Relaxed crystal structures

DyCuS2 (Pnma), relaxed in r2SCAN:
{"group": "Pnma", "cell": {"a": 13.424, "b": 3.942, "c": 6.239}, "sites": [["Dy", "4c", 0.1343, 0.25, 0.0018], ["Cu", "4c", 0.4562, 0.25, 0.1236], ["S", "4c", 0.2972, 0.25, 0.2573], ["S", "4c", 0.4611, 0.25, 0.7467]]}

LaCuTe2 (Pnma), relaxed in r2SCAN:
{"group": "Pnma", "cell": {"a": 15.901, "b": 4.505, "c": 7.125}, "sites": [["La", "4c", 0.128, 0.25, -0.0006], ["Cu", "4c", 0.4562, 0.25, 0.153], ["Te", "4c", 0.2994, 0.25, 0.2411], ["Te", "4c", 0.4611, 0.25, 0.7703]]}

YAgTe2 (Pnma), relaxed in r2SCAN:
{"group": "Pnma", "cell": {"a": 15.219, "b": 4.481, "c": 7.304}, "sites": [["Ag", "4c", 0.0529, 0.25, 0.1122], ["Y", "4c", 0.3685, 0.25, 0.9816], ["Te", "4c", 0.0457, 0.25, 0.7264], ["Te", "4c", 0.2183, 0.25, 0.2715]]}

AcCuS2 (P21/c), relaxed in r2SCAN:
{"group": "P2_1/c", "cell": {"a": 6.821, "b": 7.715, "c": 7.297, "beta": 98.07}, "sites": [["Ac", "4e", 0.3145, 0.051, 0.2079], ["Cu", "4e", 0.0744, 0.7187, -0.0281], ["S", "4e", 0.0771, 0.3569, 0.3136], ["S", "4e", 0.59, 0.2691, 0.007]]}

AcCuSe2 (P21/c), relaxed in r2SCAN:
{"group": "P2_1/c", "cell": {"a": 7.019, "b": 7.999, "c": 7.558, "beta": 96.69}, "sites": [["Ac", "4e", 0.3129, 0.0483, 0.2102], ["Cu", "4e", 0.0672, 0.725, -0.0222], ["Se", "4e", 0.0881, 0.3708, 0.3033], ["Se", "4e", 0.5894, 0.2699, 0.0047]]}

AcCuSe2 (Pnma), relaxed in r2SCAN:
{"group": "Pnma", "cell": {"a": 7.428, "b": 4.207, "c": 13.041}, "sites": [["Ac", "4c", 0.6716, 0.75, 0.1375], ["Cu", "4c", 0.2489, 0.25, 0.1276], ["Se", "4c", 0.2812, 0.75, 0.0374], ["Se", "4c", 0.9612, 0.25, 0.224]]}

AcCuSe2 (Cmc21), relaxed in r2SCAN:
{"group": "Cmc2_1", "cell": {"a": 4.189, "b": 13.314, "c": 7.227}, "sites": [["Ac", "4a", 0, 0.6172, 0.675], ["Cu", "4a", 0, 0.1248, 0.236], ["Se", "4a", 0, 0.7142, 0.2579], ["Se", "4a", 0, 0.0168, 0.9538]]}
